Relaxed structures from a DFT study of a vacancy of Sn in free-standing monolayer 1T-SnSe2

They can include metastable forms and reference structures, such as a clean host or a free molecule. Learned potentials proposed many of the starting structures, and made any amorphous part.

A slab (Se72Sn35, charge +2), relaxed in HSE06:
107
Lattice="22.9362 0 0 -11.4681 19.8634 0 0 0 19" pbc="T T F"
Se 18.928 4.568 7.503
Se 3.968 4.405 7.638
Se -1.927 7.769 7.639
Se 9.555 14.181 7.623
Se 0.085 4.387 7.665
Se 1.952 7.716 7.68
Se 5.767 7.703 7.708
Se 9.581 7.704 7.74
Se 13.373 7.733 7.75
Se 17.147 7.811 7.694
Se 0 11.049 7.712
Se 3.832 11.014 7.711
Se 7.639 10.988 7.707
Se 11.492 11.021 7.739
Se -3.841 11.088 7.743
Se 5.728 14.343 7.729
Se 9.58 1.093 7.845
Se 13.396 1.102 7.842
Se 7.693 4.383 7.789
Se 11.486 4.402 7.8
Se 15.253 4.409 7.762
Se 15.276 11.089 7.767
Se -5.753 14.407 7.828
Se -1.916 14.377 7.8
Se 1.896 14.354 7.761
Se 13.393 14.387 7.808
Se 17.187 1.047 7.871
Se 5.727 1.086 7.893
Se 21.233 1.17 7.928
Se -3.828 17.672 7.881
Se 0.013 17.662 7.852
Se 3.817 17.672 7.872
Se 7.625 17.714 7.854
Se 11.42 17.72 7.983
Se -7.661 17.785 7.969
Se 1.588 0.941 8.421
Sn 20.797 3.517 8.903
Sn 2.145 3.453 9.149
Sn 9.584 16.315 9.07
Sn 19.26 0.213 9.169
Sn -3.865 6.72 9.19
Sn -0.002 6.672 9.181
Sn 17.143 3.405 9.323
Sn 7.682 6.623 9.311
Sn 11.482 6.631 9.34
Sn 3.87 6.656 9.26
Sn 15.275 6.681 9.304
Sn 1.907 9.936 9.268
Sn 5.744 9.91 9.286
Sn 9.568 9.913 9.291
Sn 13.386 9.947 9.328
Sn -5.752 9.986 9.307
Sn -1.913 9.962 9.261
Sn 0.001 13.235 9.327
Sn 3.802 13.197 9.287
Sn 7.629 13.17 9.274
Sn 11.485 13.2 9.32
Sn 15.236 0.019 9.432
Sn 5.838 3.311 9.391
Sn 9.604 3.315 9.39
Sn 13.376 3.333 9.391
Sn -7.662 13.269 9.368
Sn -3.821 13.259 9.354
Sn -1.896 16.542 9.414
Sn 1.913 16.511 9.396
Sn 5.721 16.462 9.35
Sn 13.284 16.564 9.399
Sn -3.737 19.854 9.446
Sn 0.023 19.85 9.417
Sn -5.726 16.545 9.452
Sn -7.443 19.855 9.622
Se 0.608 0.435 10.506
Se -1.864 5.482 10.671
Se 19.176 2.501 10.752
Se 1.892 5.462 10.794
Se 17.215 5.613 10.827
Se -3.802 8.831 10.827
Se 0.006 8.798 10.807
Se 3.81 8.8 10.843
Se 9.547 12.104 10.849
Se 7.745 15.409 10.806
Se 15.335 2.242 10.95
Se 5.727 5.54 10.866
Se 9.569 5.533 10.914
Se 13.406 5.548 10.911
Se 7.647 8.815 10.86
Se 11.47 8.835 10.884
Se 15.294 8.863 10.885
Se -1.9 12.115 10.882
Se 1.911 12.088 10.864
Se 5.728 12.1 10.853
Se 13.364 12.145 10.916
Se -5.737 12.157 10.912
Se 3.808 15.322 10.911
Se 0.014 15.413 10.949
Se 11.369 15.404 10.901
Se 7.698 2.217 10.981
Se 11.504 2.207 10.966
Se 3.829 2.304 10.96
Se -3.806 15.428 10.976
Se -7.682 15.495 10.972
Se -1.846 18.75 11.004
Se 1.945 18.724 11.005
Se -5.581 18.743 11.096
Se 5.48 18.412 11.238
Se -9.362 18.69 11.264
Se 7.718 18.944 11.497

A slab (Se72Sn35, charge +1, net moment 1 μB), relaxed in HSE06:
107
Lattice="22.9362 0 0 -11.4681 19.8634 0 0 0 19" pbc="T T F"
Se 2.154 1.243 7.282
Se 5.879 1.106 7.621
Se 3.894 4.536 7.623
Se -0.179 4.425 7.755
Se 7.696 4.445 7.795
Se 1.909 7.772 7.797
Se -7.729 17.494 7.763
Se -3.784 17.631 7.798
Se 9.644 1.104 7.855
Se 11.504 4.417 7.931
Se 19.01 4.412 7.934
Se -1.956 7.735 7.889
Se 17.177 7.724 7.933
Se 5.777 7.801 7.855
Se 9.575 7.758 7.931
Se -3.833 11.031 7.921
Se 15.276 11.02 7.936
Se 0.001 11.056 7.901
Se 3.852 11.088 7.937
Se -5.748 14.304 7.894
Se -1.894 14.337 7.902
Se 13.327 14.272 7.948
Se 0.06 17.657 7.937
Se 13.479 1.093 8.017
Se 15.306 4.379 8.011
Se 13.378 7.727 7.955
Se 7.685 11.13 8.017
Se 11.446 11.072 8.012
Se 1.954 14.371 7.982
Se 5.787 14.427 8.107
Se 3.917 17.664 8.108
Se 17.407 1.036 8.246
Se 9.601 14.561 8.245
Se 7.772 17.734 8.347
Se 21.538 0.974 8.596
Se 11.594 18.168 8.589
Sn 3.778 0.066 8.918
Sn 1.942 3.235 8.923
Sn 5.724 3.306 9.225
Sn 7.636 0.009 9.321
Sn 0.034 6.642 9.347
Sn 3.825 6.608 9.321
Sn 9.545 3.307 9.421
Sn 7.635 6.615 9.421
Sn 1.923 9.943 9.438
Sn -5.697 16.572 9.352
Sn -1.895 16.558 9.438
Sn 11.468 0.001 9.497
Sn 20.898 3.517 9.478
Sn 11.454 6.615 9.503
Sn 15.273 6.618 9.526
Sn -3.852 6.672 9.493
Sn -5.734 9.933 9.498
Sn -1.899 9.944 9.467
Sn 5.734 9.933 9.496
Sn 13.366 9.922 9.528
Sn -7.616 13.194 9.501
Sn -3.805 13.248 9.468
Sn 0.014 13.251 9.491
Sn -9.434 16.347 9.506
Sn 13.362 3.308 9.556
Sn 17.164 3.294 9.643
Sn 9.544 9.922 9.556
Sn 11.434 13.223 9.647
Sn 3.833 13.251 9.572
Sn 1.923 16.559 9.573
Sn 7.644 13.258 9.673
Sn 3.832 19.856 9.674
Sn 5.745 16.561 9.77
Sn 9.525 16.63 10.077
Sn 7.688 19.8 10.083
Se -0.117 1.702 10.416
Se -10.062 18.897 10.409
Se 3.699 2.133 10.652
Se 1.867 5.307 10.751
Se -5.938 18.829 10.751
Se 7.552 2.202 10.886
Se 5.682 5.44 10.887
Se 9.514 5.495 11.012
Se -1.86 5.589 11.042
Se 3.783 8.736 10.976
Se 0.022 8.793 10.982
Se -1.91 12.139 11.04
Se -3.839 15.486 10.984
Se -2.011 18.773 10.977
Se 11.408 2.208 11.056
Se 13.361 5.529 11.093
Se 17.216 5.563 11.101
Se -3.807 8.844 11.058
Se 7.615 8.778 11.056
Se 11.467 8.81 11.093
Se 15.3 8.835 11.075
Se -5.71 12.143 11.061
Se 1.893 12.108 11.062
Se 5.691 12.065 11.138
Se 13.424 12.131 11.105
Se -0.036 15.449 11.063
Se -7.547 15.456 11.056
Se 1.824 18.761 11.139
Se 15.251 2.235 11.197
Se 19.198 2.374 11.231
Se 9.559 12.094 11.197
Se 3.772 15.421 11.198
Se 11.649 15.442 11.238
Se 7.573 15.329 11.373
Se 5.588 18.759 11.376
Se 9.313 18.623 11.718

A slab (Se72Sn35, charge +1, net moment 1 μB), relaxed in HSE06:
107
Lattice="22.9362 0 0 -11.4681 19.8634 0 0 0 19" pbc="T T F"
Se 18.911 4.586 7.533
Se 0.045 4.467 7.721
Se -1.922 7.784 7.716
Se 9.545 14.146 7.656
Se 15.232 4.416 7.792
Se 1.952 7.736 7.776
Se 5.729 7.671 7.828
Se 9.549 7.687 7.826
Se 13.355 7.726 7.81
Se 17.143 7.815 7.752
Se 3.822 11.018 7.769
Se 7.621 10.962 7.768
Se 11.477 11.004 7.802
Se -3.849 11.092 7.805
Se 0 11.064 7.769
Se 15.266 11.084 7.832
Se 5.722 14.334 7.752
Se -1.925 14.383 7.85
Se 1.89 14.36 7.798
Se 7.622 17.708 7.848
Se 9.562 1.093 7.907
Se 13.387 1.106 7.867
Se 17.199 1.053 7.865
Se 21.282 1.2 7.922
Se 3.86 4.372 7.895
Se 7.634 4.377 7.906
Se 11.454 4.399 7.862
Se -5.756 14.393 7.891
Se 13.384 14.376 7.869
Se -3.832 17.676 7.94
Se 0.003 17.669 7.891
Se 3.813 17.677 7.881
Se 5.716 1.096 7.987
Se -7.654 17.747 8.037
Se 11.402 17.698 8.018
Se 1.66 0.776 8.429
Sn 20.821 3.555 8.903
Sn 19.299 0.227 9.139
Sn 9.575 16.295 9.086
Sn 17.157 3.409 9.325
Sn -3.858 6.73 9.25
Sn 0.006 6.674 9.285
Sn 15.27 6.675 9.349
Sn 1.899 9.938 9.336
Sn -1.918 9.969 9.322
Sn 3.798 13.201 9.324
Sn 7.621 13.16 9.306
Sn 5.725 16.468 9.348
Sn 15.246 0.025 9.431
Sn 13.369 3.331 9.424
Sn 3.828 6.636 9.412
Sn 7.648 6.608 9.424
Sn 11.464 6.621 9.407
Sn 5.725 9.901 9.36
Sn 9.552 9.899 9.362
Sn 13.375 9.937 9.389
Sn -5.757 9.985 9.369
Sn -0.007 13.242 9.37
Sn 11.478 13.19 9.373
Sn -3.83 13.262 9.412
Sn 15.266 13.267 9.435
Sn 1.91 16.519 9.42
Sn 5.769 3.309 9.537
Sn 9.572 3.31 9.463
Sn 2.006 3.391 9.491
Sn -5.741 16.542 9.515
Sn -1.909 16.549 9.46
Sn 13.278 16.564 9.46
Sn -3.768 19.858 9.512
Sn 0.012 19.855 9.457
Sn 3.986 -0.002 9.686
Se 0.583 0.372 10.486
Se 19.202 2.488 10.736
Se -1.905 5.499 10.74
Se 7.74 15.412 10.817
Se 17.208 5.599 10.861
Se -3.825 8.84 10.89
Se -0.021 8.84 10.88
Se 3.812 8.848 10.933
Se 7.644 8.825 10.945
Se 11.464 8.826 10.949
Se 15.285 8.851 10.94
Se -1.909 12.134 10.936
Se 1.906 12.114 10.912
Se 5.728 12.125 10.898
Se 9.534 12.103 10.898
Se 3.816 15.344 10.928
Se 11.356 15.385 10.943
Se 11.516 2.201 11.01
Se 15.352 2.236 10.955
Se 5.73 5.55 11.016
Se 9.574 5.529 10.997
Se 13.405 5.536 10.957
Se 1.874 5.658 10.99
Se 13.352 12.13 10.974
Se -5.745 12.151 10.974
Se -3.809 15.427 11.029
Se 0.015 15.425 10.984
Se -7.692 15.463 11.039
Se 1.961 18.733 11.022
Se 7.704 2.207 11.066
Se -1.848 18.749 11.052
Se 3.911 2.221 11.165
Se 5.507 18.423 11.231
Se -5.605 18.726 11.154
Se -9.407 18.638 11.321
Se 7.751 18.943 11.467

A slab (Se72Sn35, net moment 2 μB), relaxed in HSE06:
107
Lattice="22.9362 0 0 -11.4681 19.8634 0 0 0 19" pbc="T T F"
Se 2.069 1.091 7.554
Se 5.808 1.09 7.708
Se -0.082 4.421 7.746
Se 3.796 4.377 7.715
Se 13.318 14.322 7.747
Se -7.561 17.597 7.722
Se 9.606 1.094 7.793
Se 7.653 4.408 7.758
Se 11.486 4.402 7.815
Se -1.945 7.723 7.795
Se 1.892 7.728 7.754
Se 5.723 7.722 7.768
Se 9.552 7.732 7.796
Se 13.374 7.717 7.807
Se 17.181 7.722 7.818
Se -3.831 11.027 7.79
Se -0.005 11.039 7.794
Se 15.272 11.035 7.778
Se 3.822 11.056 7.818
Se 11.433 11.062 7.824
Se -5.723 14.327 7.772
Se -1.898 14.342 7.799
Se -3.759 17.647 7.768
Se 0.049 17.652 7.831
Se 13.442 1.086 7.883
Se 15.311 4.38 7.883
Se 19.067 4.411 7.893
Se 7.641 11.075 7.853
Se 1.933 14.354 7.855
Se 3.89 17.649 7.94
Se 5.752 14.395 7.966
Se 17.325 1.045 8.05
Se 21.052 1.077 8.149
Se 9.526 14.516 8.075
Se 7.772 17.64 8.18
Se 12.007 18.605 8.655
Sn 3.872 0.018 9.218
Sn 1.819 3.219 9.236
Sn 7.673 0.001 9.328
Sn 5.713 3.306 9.284
Sn 9.554 3.307 9.348
Sn -0.008 6.598 9.319
Sn 3.785 6.577 9.3
Sn 7.629 6.608 9.329
Sn 1.902 9.912 9.345
Sn -7.635 13.226 9.323
Sn -3.814 13.228 9.346
Sn -9.439 16.471 9.254
Sn -5.674 16.555 9.314
Sn 11.488 0 9.397
Sn 13.382 3.307 9.422
Sn 11.457 6.614 9.363
Sn 15.281 6.616 9.395
Sn 19.093 6.634 9.402
Sn -1.914 9.918 9.352
Sn 5.706 9.899 9.366
Sn 9.54 9.921 9.386
Sn 13.36 9.93 9.351
Sn 17.192 9.93 9.358
Sn 0.002 13.231 9.373
Sn 3.812 13.229 9.439
Sn 11.427 13.248 9.419
Sn -1.884 16.549 9.362
Sn 1.919 16.553 9.436
Sn 15.321 0.001 9.514
Sn 17.207 3.295 9.516
Sn 20.985 3.362 9.455
Sn 7.614 13.208 9.502
Sn 5.706 16.567 9.598
Sn 19.226 0.006 9.79
Sn 9.344 16.537 10.018
Se -0.042 2.104 10.743
Se -9.702 18.894 10.653
Se 3.803 2.184 10.809
Se 1.89 5.439 10.839
Se 7.619 2.206 10.878
Se 11.44 2.212 10.95
Se 5.711 5.493 10.864
Se 9.533 5.514 10.908
Se -0.001 8.807 10.899
Se 3.793 8.766 10.895
Se 7.625 8.798 10.92
Se 11.461 8.828 10.928
Se -3.838 8.856 10.933
Se 15.269 8.857 10.924
Se -5.746 12.149 10.908
Se -1.921 12.127 10.92
Se 1.886 12.102 10.947
Se 13.387 12.159 10.908
Se -7.636 15.448 10.885
Se -3.826 15.444 10.906
Se -5.76 18.762 10.857
Se -1.932 18.757 10.924
Se 15.251 2.233 11.049
Se 13.353 5.539 10.954
Se -1.91 5.583 10.959
Se 17.177 5.568 10.995
Se 5.686 12.049 10.995
Se 9.561 12.103 11.008
Se -0.022 15.432 10.953
Se 11.599 15.507 10.971
Se 1.867 18.753 11.004
Se 3.759 15.412 11.052
Se 19.104 2.324 11.158
Se 5.647 18.755 11.161
Se 7.474 15.259 11.271
Se 9.376 18.658 11.446

A slab (Se72Sn35), relaxed in HSE06:
107
Lattice="22.9362 0 0 -11.4681 19.8634 0 0 0 19" pbc="T T F"
Se 2.111 1.224 7.312
Se 5.833 1.083 7.653
Se -0.191 4.486 7.749
Se 3.853 4.516 7.654
Se -7.678 17.459 7.741
Se 7.661 4.425 7.814
Se 1.906 7.788 7.813
Se -3.771 17.624 7.809
Se 9.625 1.096 7.868
Se 11.483 4.408 7.942
Se 9.558 7.742 7.941
Se 17.167 7.734 7.947
Se -1.963 7.763 7.894
Se 5.76 7.791 7.869
Se -3.826 11.034 7.921
Se 15.281 10.999 7.943
Se 0.011 11.07 7.907
Se 3.859 11.098 7.946
Se 13.356 14.215 7.949
Se -5.727 14.285 7.888
Se -1.876 14.341 7.906
Se 0.072 17.66 7.945
Se 13.472 1.094 8.023
Se 15.293 4.386 8.024
Se 18.993 4.459 7.961
Se 13.366 7.718 7.967
Se 7.682 11.122 8.021
Se 11.443 11.051 8.02
Se 1.971 14.382 7.987
Se 5.803 14.437 8.105
Se 3.934 17.675 8.105
Se 17.4 1.063 8.235
Se 9.618 14.541 8.23
Se 7.807 17.752 8.336
Se 21.416 1.101 8.571
Se 11.667 17.999 8.563
Sn 3.711 0.01 8.955
Sn 1.865 3.216 8.957
Sn 5.674 3.277 9.246
Sn 3.801 6.595 9.338
Sn -3.859 19.86 9.335
Sn 9.519 3.296 9.429
Sn 0.018 6.65 9.357
Sn 7.612 6.599 9.429
Sn 1.928 9.952 9.447
Sn -5.703 16.558 9.35
Sn -1.887 16.56 9.445
Sn 11.467 0.002 9.503
Sn -2.043 3.544 9.511
Sn 11.439 6.606 9.512
Sn 15.266 6.619 9.542
Sn -3.861 6.688 9.507
Sn -5.735 9.933 9.504
Sn 5.733 9.933 9.502
Sn 13.364 9.914 9.539
Sn -1.897 9.953 9.469
Sn -7.608 13.179 9.499
Sn -3.8 13.248 9.466
Sn 0.028 13.261 9.495
Sn -9.426 16.323 9.494
Sn 13.354 3.307 9.562
Sn 9.539 9.914 9.559
Sn 11.449 13.217 9.648
Sn 3.854 13.268 9.576
Sn 1.947 16.571 9.576
Sn 15.325 0.007 9.67
Sn 17.169 3.309 9.656
Sn 7.667 13.271 9.666
Sn 5.792 16.589 9.757
Sn 9.601 16.65 10.046
Sn 7.754 19.857 10.048
Se -0.2 1.863 10.433
Se -9.955 18.769 10.426
Se 3.659 2.115 10.666
Se 1.849 5.324 10.774
Se -5.934 18.804 10.769
Se 7.532 2.192 10.899
Se 5.663 5.43 10.9
Se 9.496 5.484 11.018
Se 3.785 8.744 10.984
Se 0.025 8.815 10.986
Se -1.899 12.149 11.04
Se -7.527 15.409 11.045
Se -3.826 15.481 10.982
Se -2.006 18.773 10.982
Se 11.395 2.207 11.06
Se 13.343 5.525 11.101
Se 17.194 5.582 11.119
Se -1.888 5.651 11.057
Se 7.608 8.768 11.059
Se 11.455 8.796 11.099
Se 15.293 8.832 11.086
Se -3.814 8.867 11.064
Se -5.7 12.133 11.061
Se 1.91 12.125 11.065
Se 5.708 12.076 11.136
Se 13.429 12.104 11.113
Se -0.016 15.459 11.064
Se 1.842 18.771 11.137
Se 15.238 2.243 11.196
Se 9.561 12.079 11.192
Se 3.806 15.442 11.19
Se 19.146 2.406 11.264
Se 7.613 15.352 11.349
Se 11.657 15.382 11.255
Se 5.634 18.783 11.351
Se 9.358 18.644 11.688

A slab (Se72Sn35, charge -1, net moment 1 μB), relaxed in HSE06:
107
Lattice="22.9362 0 0 -11.4681 19.8634 0 0 0 19" pbc="T T F"
Se 2.106 1.217 7.292
Se 5.832 1.071 7.643
Se 3.843 4.516 7.643
Se -0.176 4.492 7.726
Se -7.668 17.464 7.731
Se 7.67 4.429 7.802
Se 1.91 7.78 7.801
Se -3.777 17.628 7.803
Se 9.624 1.093 7.862
Se 11.475 4.413 7.933
Se 9.559 7.734 7.933
Se 17.167 7.724 7.938
Se -1.963 7.764 7.884
Se 5.757 7.79 7.862
Se -3.813 11.042 7.913
Se 15.27 11.009 7.94
Se 0.005 11.078 7.902
Se 3.87 11.105 7.944
Se -5.728 14.284 7.887
Se -1.872 14.33 7.903
Se 0.083 17.663 7.944
Se 13.475 1.083 8.019
Se 15.302 4.392 8.017
Se 18.977 4.467 7.951
Se 13.365 7.719 7.962
Se 7.674 11.13 8.021
Se 11.454 11.058 8.019
Se 13.357 14.207 7.957
Se 1.974 14.383 7.99
Se 5.808 14.433 8.11
Se 3.933 17.678 8.11
Se 17.402 1.061 8.237
Se 9.618 14.543 8.239
Se 7.826 17.761 8.35
Se 21.425 1.087 8.575
Se 11.647 18.013 8.579
Sn 3.705 0.004 8.94
Sn 1.854 3.208 8.941
Sn 5.671 3.275 9.232
Sn 0.019 6.648 9.344
Sn 3.797 6.592 9.329
Sn -5.703 16.557 9.347
Sn -3.861 19.857 9.329
Sn 9.518 3.295 9.419
Sn 7.611 6.598 9.42
Sn 1.927 9.951 9.443
Sn -1.888 16.558 9.444
Sn 11.468 0.001 9.499
Sn -2.043 3.539 9.496
Sn 11.439 6.606 9.504
Sn 15.267 6.62 9.535
Sn -3.861 6.688 9.498
Sn -5.734 9.933 9.499
Sn 5.734 9.933 9.5
Sn 13.365 9.914 9.537
Sn -1.897 9.952 9.462
Sn -7.608 13.178 9.501
Sn -3.799 13.246 9.463
Sn 0.029 13.26 9.495
Sn -9.425 16.327 9.506
Sn 13.356 3.308 9.555
Sn 9.541 9.915 9.557
Sn 3.857 13.268 9.58
Sn 1.95 16.571 9.58
Sn 15.329 0.009 9.67
Sn 17.171 3.309 9.652
Sn 11.449 13.218 9.656
Sn 7.671 13.274 9.672
Sn 5.797 16.591 9.768
Sn 19.231 -0.001 10.06
Sn 9.613 16.658 10.06
Se -0.179 1.853 10.422
Se -9.956 18.78 10.426
Se 3.643 2.105 10.651
Se 1.85 5.323 10.761
Se -5.933 18.805 10.763
Se 7.535 2.187 10.89
Se 5.66 5.433 10.89
Se 9.495 5.482 11.01
Se -1.889 5.66 11.044
Se 3.794 8.736 10.979
Se 0.014 8.808 10.981
Se -1.897 12.147 11.037
Se -7.509 15.399 11.049
Se -3.834 15.474 10.983
Se -2.007 18.783 10.979
Se 11.385 2.203 11.055
Se 13.34 5.536 11.096
Se 17.196 5.583 11.112
Se 7.598 8.761 11.056
Se 11.464 8.787 11.097
Se 15.281 8.824 11.085
Se -3.802 8.857 11.059
Se -5.699 12.142 11.061
Se 1.909 12.132 11.066
Se 5.711 12.076 11.138
Se 13.432 12.102 11.115
Se -0.007 15.453 11.067
Se 1.844 18.773 11.137
Se 15.245 2.238 11.196
Se 9.558 12.085 11.199
Se 3.797 15.437 11.197
Se 19.136 2.402 11.27
Se 11.644 15.374 11.274
Se 7.625 15.35 11.358
Se 5.636 18.795 11.357
Se 9.363 18.65 11.708

A slab (Se72Sn35, charge -1, net moment 1 μB), relaxed in HSE06:
107
Lattice="22.9362 0 0 -11.4681 19.8634 0 0 0 19" pbc="T T F"
Se 2.117 1.273 7.391
Se 5.836 1.091 7.685
Se 3.838 4.505 7.736
Se 7.663 4.433 7.841
Se -0.129 4.478 7.758
Se 1.902 7.783 7.839
Se -7.687 17.497 7.772
Se -3.783 17.63 7.826
Se 9.614 1.101 7.876
Se 11.484 4.415 7.945
Se -1.951 7.757 7.895
Se 5.761 7.792 7.895
Se -3.832 11.036 7.925
Se 0.003 11.065 7.913
Se -5.738 14.3 7.902
Se -1.893 14.34 7.91
Se 0.047 17.657 7.938
Se 13.438 1.095 8.002
Se 15.298 4.393 8.011
Se 19.044 4.428 7.979
Se 9.559 7.747 7.953
Se 13.372 7.724 7.97
Se 17.178 7.728 7.951
Se 15.279 11.014 7.951
Se 3.846 11.087 7.95
Se 7.678 11.122 8.021
Se 11.448 11.058 8.019
Se 13.348 14.26 7.962
Se 1.948 14.37 7.978
Se 5.777 14.414 8.085
Se 3.899 17.657 8.065
Se 17.313 1.066 8.155
Se 9.613 14.531 8.204
Se 21.089 1.064 8.262
Se 7.763 17.681 8.257
Se 11.636 18.079 8.559
Sn 3.71 0.043 9.002
Sn 1.822 3.203 9.12
Sn 5.673 3.29 9.286
Sn 7.605 0.007 9.357
Sn 9.528 3.302 9.442
Sn 0.008 6.608 9.378
Sn 3.797 6.597 9.381
Sn -5.716 16.57 9.372
Sn -1.899 16.56 9.449
Sn 11.462 0.006 9.496
Sn 13.372 3.306 9.549
Sn -1.946 3.367 9.502
Sn 7.615 6.606 9.454
Sn 11.449 6.611 9.516
Sn 15.283 6.611 9.537
Sn 19.103 6.635 9.502
Sn -5.73 9.922 9.505
Sn -1.902 9.931 9.47
Sn 1.916 9.935 9.458
Sn 5.729 9.938 9.512
Sn 13.368 9.919 9.539
Sn -7.622 13.199 9.507
Sn -3.809 13.244 9.472
Sn 0.015 13.252 9.494
Sn -9.459 16.384 9.511
Sn 15.321 0.008 9.624
Sn 17.207 3.296 9.625
Sn 9.541 9.924 9.561
Sn 11.441 13.234 9.639
Sn 3.842 13.261 9.566
Sn 1.937 16.569 9.555
Sn 7.656 13.28 9.65
Sn 5.78 16.594 9.719
Sn 19.248 0.021 9.878
Sn 9.576 16.673 9.996
Se -10.02 18.821 10.441
Se 0 2.126 10.736
Se 3.736 2.114 10.744
Se 1.885 5.4 10.847
Se -5.928 18.803 10.801
Se 7.56 2.202 10.922
Se 5.691 5.449 10.941
Se 9.513 5.496 11.03
Se -1.891 5.582 11.025
Se 0.012 8.809 10.995
Se 3.797 8.771 11.005
Se -1.909 12.142 11.039
Se -3.833 15.477 10.991
Se -2.006 18.773 10.988
Se 11.409 2.211 11.057
Se 13.349 5.528 11.095
Se 17.192 5.566 11.111
Se -3.816 8.847 11.056
Se 7.618 8.786 11.07
Se 11.46 8.807 11.1
Se 15.292 8.834 11.084
Se -5.711 12.135 11.061
Se 1.9 12.123 11.063
Se 5.705 12.087 11.132
Se 13.417 12.117 11.11
Se -7.552 15.43 11.053
Se -0.023 15.456 11.057
Se 1.837 18.769 11.113
Se 15.243 2.242 11.166
Se 19.121 2.348 11.243
Se 9.556 12.09 11.183
Se 3.796 15.442 11.167
Se 11.622 15.404 11.238
Se 7.605 15.356 11.318
Se 5.645 18.792 11.267
Se 9.303 18.668 11.609

A slab (Se72Sn35), relaxed in HSE06:
107
Lattice="22.9362 0 0 -11.4681 19.8634 0 0 0 19" pbc="T T F"
Se 18.901 4.604 7.559
Se 0.025 4.571 7.747
Se 9.548 14.119 7.685
Se 15.225 4.416 7.835
Se -1.913 7.811 7.775
Se 17.144 7.814 7.803
Se 7.614 10.936 7.822
Se 3.826 11.023 7.817
Se -3.848 11.099 7.847
Se 0.016 11.081 7.808
Se 5.731 14.331 7.773
Se 1.9 14.373 7.828
Se 7.631 17.7 7.847
Se 13.388 1.111 7.907
Se 17.213 1.061 7.874
Se 21.333 1.213 7.909
Se 11.43 4.39 7.936
Se 1.969 7.749 7.865
Se 9.526 7.662 7.913
Se 13.346 7.711 7.869
Se 11.473 10.982 7.855
Se 15.266 11.075 7.882
Se -5.747 14.383 7.937
Se -1.92 14.394 7.885
Se 13.388 14.364 7.914
Se 0.009 17.681 7.932
Se 3.82 17.685 7.899
Se 9.554 1.094 7.982
Se 7.574 4.363 8.045
Se 5.7 7.629 7.951
Se -3.825 17.685 8.001
Se 5.708 1.102 8.112
Se -7.631 17.726 8.121
Se 11.395 17.701 8.086
Se 3.724 4.311 8.195
Se 1.709 0.671 8.544
Sn -2.069 3.59 8.882
Sn 19.344 0.239 9.109
Sn 9.58 16.276 9.111
Sn 17.188 3.414 9.341
Sn -3.835 6.74 9.3
Sn 7.624 13.151 9.335
Sn 15.268 0.031 9.449
Sn 0.022 6.679 9.372
Sn 15.277 6.666 9.397
Sn 1.902 9.939 9.395
Sn 5.717 9.894 9.425
Sn 9.545 9.88 9.424
Sn 13.376 9.922 9.441
Sn -5.75 9.981 9.418
Sn -1.914 9.982 9.361
Sn -0.001 13.248 9.398
Sn 3.806 13.205 9.354
Sn 11.485 13.174 9.415
Sn -3.826 13.263 9.448
Sn 1.92 16.529 9.446
Sn 5.741 16.477 9.352
Sn 13.373 3.328 9.472
Sn 7.618 6.589 9.546
Sn 11.454 6.609 9.477
Sn 15.273 13.259 9.483
Sn -1.907 16.556 9.5
Sn 13.288 16.553 9.512
Sn 0.014 19.86 9.507
Sn 9.546 3.304 9.551
Sn 3.793 6.613 9.571
Sn -5.739 16.531 9.575
Sn -3.782 19.861 9.596
Sn 5.693 3.301 9.718
Sn -7.488 19.86 9.807
Sn 1.812 3.336 9.935
Se 0.61 0.307 10.592
Se 19.257 2.483 10.716
Se -1.927 5.514 10.792
Se 7.751 15.417 10.833
Se 17.217 5.589 10.897
Se -3.835 8.85 10.94
Se -0.049 8.889 10.932
Se 1.911 12.139 10.948
Se 9.532 12.097 10.938
Se 5.741 12.153 10.937
Se 3.836 15.36 10.945
Se 15.385 2.233 10.977
Se 13.414 5.528 11.01
Se 7.65 8.836 11.026
Se 11.468 8.82 11.009
Se 15.288 8.84 10.987
Se 3.829 8.907 11.014
Se -5.739 12.142 11.018
Se 13.356 12.111 11.017
Se -1.909 12.156 10.97
Se 11.362 15.347 10.978
Se 0.028 15.433 11.013
Se 1.988 18.737 11.048
Se 11.539 2.195 11.067
Se 9.586 5.524 11.088
Se -7.683 15.419 11.098
Se -3.797 15.417 11.072
Se -1.832 18.742 11.107
Se 7.726 2.194 11.169
Se 5.735 5.564 11.18
Se 1.845 5.879 11.19
Se 5.55 18.435 11.235
Se -5.593 18.682 11.233
Se 3.997 2.121 11.398
Se -9.415 18.538 11.417
Se 7.8 18.945 11.441
